Relaxed crystal structures

Ge2C (Cmmm), relaxed in r2SCAN:
{"group": "Cmmm", "cell": {"a": 4.137, "b": 44.669, "c": 3.884}, "sites": [["Ge", "4i", 0, 0.0918, 0], ["Ge", "4i", 0, 0.2012, 0], ["Ge", "4i", 0, 0.3274, 0], ["Ge", "4i", 0, 0.3796, 0], ["Ge", "4j", 0, 0.0589, 0.5], ["Ge", "4j", 0, 0.2346, 0.5], ["C", "4h", 0.1741, 0, 0.5], ["C", "8q", 0.1667, 0.4722, 0.5]]}

Ge2C (Cmmm), relaxed in r2SCAN:
{"group": "Cmmm", "cell": {"a": 4.15, "b": 178.157, "c": 4.009}, "sites": [["Ge", "4j", 0, 0.0494, 0.5], ["Ge", "4i", 0, 0.0573, 0], ["Ge", "4i", 0, 0.435, 0], ["Ge", "4j", 0, 0.427, 0.5], ["Ge", "4j", 0, 0.0807, 0.5], ["Ge", "4i", 0, 0.0887, 0], ["Ge", "4i", 0, 0.4035, 0], ["Ge", "4j", 0, 0.3955, 0.5], ["Ge", "4j", 0, 0.1122, 0.5], ["Ge", "4i", 0, 0.1202, 0], ["Ge", "4i", 0, 0.372, 0], ["Ge", "4j", 0, 0.364, 0.5], ["Ge", "4j", 0, 0.1437, 0.5], ["Ge", "4i", 0, 0.1517, 0], ["Ge", "4i", 0, 0.3406, 0], ["Ge", "4j", 0, 0.3326, 0.5], ["Ge", "4j", 0, 0.1752, 0.5], ["Ge", "4i", 0, 0.1832, 0], ["Ge", "4i", 0, 0.3091, 0], ["Ge", "4j", 0, 0.3011, 0.5], ["Ge", "4j", 0, 0.2067, 0.5], ["Ge", "4i", 0, 0.2147, 0], ["Ge", "4i", 0, 0.2776, 0], ["Ge", "4j", 0, 0.2696, 0.5], ["Ge", "4j", 0, 0.2381, 0.5], ["Ge", "4i", 0, 0.2461, 0], ["C", "4h", 0.3328, 0, 0.5], ["C", "8q", 0.1677, 0.0069, 0.5], ["C", "8q", 0.3322, 0.0138, 0.5], ["C", "8q", 0.1669, 0.0208, 0.5], ["C", "8q", 0.3323, 0.0277, 0.5], ["C", "8q", 0.1703, 0.0346, 0.5], ["C", "8q", 0.3343, 0.0416, 0.5]]}

Ge2C (P-1), relaxed in r2SCAN:
{"group": "P-1", "cell": {"a": 4.161, "b": 4.161, "c": 93.073, "alpha": 90.31, "beta": 90.49, "gamma": 119.99}, "sites": [["Ge", "2i", 0.0045, 0.0038, 0.0133], ["Ge", "2i", 0.0308, 0.0262, 0.0911], ["Ge", "2i", 0.0398, 0.0338, 0.1176], ["Ge", "2i", 0.0662, 0.0562, 0.1955], ["Ge", "2i", 0.0752, 0.0638, 0.222], ["Ge", "2i", 0.1018, 0.0861, 0.2999], ["Ge", "2i", 0.1109, 0.0934, 0.3264], ["Ge", "2i", 0.147, 0.1056, 0.404], ["Ge", "2i", 0.2108, 0.5632, 0.6387], ["Ge", "2i", 0.2197, 0.5708, 0.6653], ["Ge", "2i", 0.2462, 0.5929, 0.7432], ["Ge", "2i", 0.2553, 0.6005, 0.7697], ["Ge", "2i", 0.2818, 0.6228, 0.8476], ["Ge", "2i", 0.2908, 0.6304, 0.8741], ["Ge", "2i", 0.3171, 0.6528, 0.952], ["Ge", "2i", 0.326, 0.6605, 0.9785], ["Ge", "2i", 0.3524, 0.6829, 0.0563], ["Ge", "2i", 0.3614, 0.6905, 0.0828], ["Ge", "2i", 0.3877, 0.7129, 0.1607], ["Ge", "2i", 0.3967, 0.7205, 0.1872], ["Ge", "2i", 0.4232, 0.7428, 0.2651], ["Ge", "2i", 0.4323, 0.7503, 0.2916], ["Ge", "2i", 0.4584, 0.7727, 0.3695], ["Ge", "2i", 0.4774, 0.7703, 0.3963], ["C", "2i", 0.0027, 0.0006, 0.5189], ["C", "2i", 0.0026, 0.6672, 0.5189], ["C", "2i", 0.0148, 0.0113, 0.5565], ["C", "2i", 0.0148, 0.3446, 0.5565], ["C", "2i", 0.3186, 0.3221, 0.4435], ["C", "2i", 0.3186, 0.6554, 0.4435], ["C", "2i", 0.3307, 0.6661, 0.4811], ["C", "2i", 0.3307, 0.9995, 0.4811], ["C", "2i", 0.336, 0.3339, 0.5189], ["C", "2i", 0.336, 0.6672, 0.5189], ["C", "2i", 0.3482, 0.0113, 0.5565], ["C", "2i", 0.3481, 0.6779, 0.5565]]}

Ge2C (C2/m), relaxed in r2SCAN:
{"group": "C2/m", "cell": {"a": 176.444, "b": 4.15, "c": 4.007, "beta": 89.18}, "sites": [["Ge", "4i", 0.0474, 0, 0.6422], ["Ge", "4i", 0.0554, 0, 0.136], ["Ge", "4i", 0.0632, 0.5, 0.1179], ["Ge", "4i", 0.0713, 0.5, 0.6127], ["Ge", "4i", 0.0791, 0, 0.6087], ["Ge", "4i", 0.0871, 0, 0.1035], ["Ge", "4i", 0.095, 0.5, 0.0983], ["Ge", "4i", 0.103, 0.5, 0.5932], ["Ge", "4i", 0.1109, 0, 0.5882], ["Ge", "4i", 0.1189, 0, 0.083], ["Ge", "4i", 0.1267, 0.5, 0.078], ["Ge", "4i", 0.1348, 0.5, 0.5729], ["Ge", "4i", 0.1426, 0, 0.568], ["Ge", "4i", 0.1507, 0, 0.0628], ["Ge", "4i", 0.1585, 0.5, 0.0579], ["Ge", "4i", 0.1666, 0.5, 0.5528], ["Ge", "4i", 0.1744, 0, 0.5478], ["Ge", "4i", 0.1825, 0, 0.0427], ["Ge", "4i", 0.1903, 0.5, 0.0378], ["Ge", "4i", 0.1984, 0.5, 0.5326], ["Ge", "4i", 0.2062, 0, 0.5277], ["Ge", "4i", 0.2143, 0, 0.0226], ["Ge", "4i", 0.2221, 0.5, 0.0176], ["Ge", "4i", 0.2302, 0.5, 0.5125], ["Ge", "4i", 0.238, 0, 0.5076], ["Ge", "4i", 0.2461, 0, 0.0025], ["C", "4g", 0, 0.3328, 0], ["C", "8j", 0.0065, 0.1677, 0.1063], ["C", "8j", 0.0131, 0.3322, 0.211], ["C", "8j", 0.0196, 0.1669, 0.3132], ["C", "8j", 0.0262, 0.3323, 0.4114], ["C", "8j", 0.0329, 0.1703, 0.5027], ["C", "8j", 0.0397, 0.3344, 0.585]]}

Ge2C (C222), relaxed in r2SCAN:
{"group": "C222", "cell": {"a": 4.189, "b": 175.032, "c": 3.994}, "sites": [["Ge", "8l", 0.1574, 0.0516, 0.2479], ["Ge", "4h", 0, 0.4383, 0.5], ["Ge", "4g", 0, 0.4299, 0], ["Ge", "4g", 0, 0.078, 0], ["Ge", "4h", 0, 0.0862, 0.5], ["Ge", "4h", 0, 0.406, 0.5], ["Ge", "4g", 0, 0.3978, 0], ["Ge", "4g", 0, 0.11, 0], ["Ge", "4h", 0, 0.1182, 0.5], ["Ge", "4h", 0, 0.374, 0.5], ["Ge", "4g", 0, 0.3658, 0], ["Ge", "4g", 0, 0.142, 0], ["Ge", "4h", 0, 0.1502, 0.5], ["Ge", "4h", 0, 0.342, 0.5], ["Ge", "4g", 0, 0.3338, 0], ["Ge", "4g", 0, 0.174, 0], ["Ge", "4h", 0, 0.1821, 0.5], ["Ge", "4h", 0, 0.31, 0.5], ["Ge", "4g", 0, 0.3019, 0], ["Ge", "4g", 0, 0.2059, 0], ["Ge", "4h", 0, 0.2141, 0.5], ["Ge", "4h", 0, 0.2781, 0.5], ["Ge", "4g", 0, 0.2699, 0], ["Ge", "4g", 0, 0.2379, 0], ["Ge", "4h", 0, 0.2461, 0.5], ["C", "4e", 0.3332, 0, 0], ["C", "8l", 0.1673, 0.007, -0.0005], ["C", "8l", 0.3326, 0.0141, -0.0018], ["C", "8l", 0.1667, 0.0211, -0.0035], ["C", "8l", 0.3325, 0.0282, -0.0014], ["C", "8l", 0.1682, 0.0352, 0.0146], ["C", "8l", 0.3407, 0.0422, 0.0413]]}

Ge2C (Cmmm), no spin, relaxed in r2SCAN:
{"group": "Cmmm", "cell": {"a": 4.139, "b": 96.132, "c": 4.009}, "sites": [["Ge", "4j", 0, 0.0531, 0.5], ["Ge", "4i", 0, 0.0677, 0], ["Ge", "4i", 0, 0.4179, 0], ["Ge", "4j", 0, 0.4031, 0.5], ["Ge", "4j", 0, 0.1112, 0.5], ["Ge", "4i", 0, 0.126, 0], ["Ge", "4i", 0, 0.3596, 0], ["Ge", "4j", 0, 0.3448, 0.5], ["Ge", "4j", 0, 0.1696, 0.5], ["Ge", "4i", 0, 0.1844, 0], ["Ge", "4i", 0, 0.3012, 0], ["Ge", "4j", 0, 0.2864, 0.5], ["Ge", "4j", 0, 0.228, 0.5], ["Ge", "4i", 0, 0.2428, 0], ["C", "4h", 0.1666, 0, 0.5], ["C", "8q", 0.3321, 0.0129, 0.5], ["C", "8q", 0.1703, 0.0257, 0.5], ["C", "8q", 0.3343, 0.0387, 0.5]]}

Ge2C (C2/m), relaxed in r2SCAN:
{"group": "C2/m", "cell": {"a": 7.207, "b": 4.163, "c": 47.225, "beta": 91.45}, "sites": [["Ge", "4i", 0.0043, 0, 0.0261], ["Ge", "4i", 0.0297, 0, 0.1797], ["Ge", "4i", 0.0381, 0, 0.2319], ["Ge", "4i", 0.0535, 0, 0.3849], ["Ge", "4i", 0.2821, 0, 0.6303], ["Ge", "4i", 0.2809, 0, 0.6831], ["Ge", "4i", 0.3064, 0, 0.8367], ["Ge", "4i", 0.3149, 0, 0.8889], ["Ge", "4i", 0.3404, 0, 0.0425], ["Ge", "4i", 0.349, 0, 0.0947], ["Ge", "4i", 0.3742, 0, 0.2483], ["Ge", "4i", 0.3828, 0, 0.3007], ["C", "8j", 0.0762, 0.3333, 0.4626], ["C", "8j", 0.0905, 0.1667, 0.5374], ["C", "8j", 0.2429, 0.1667, 0.4626]]}
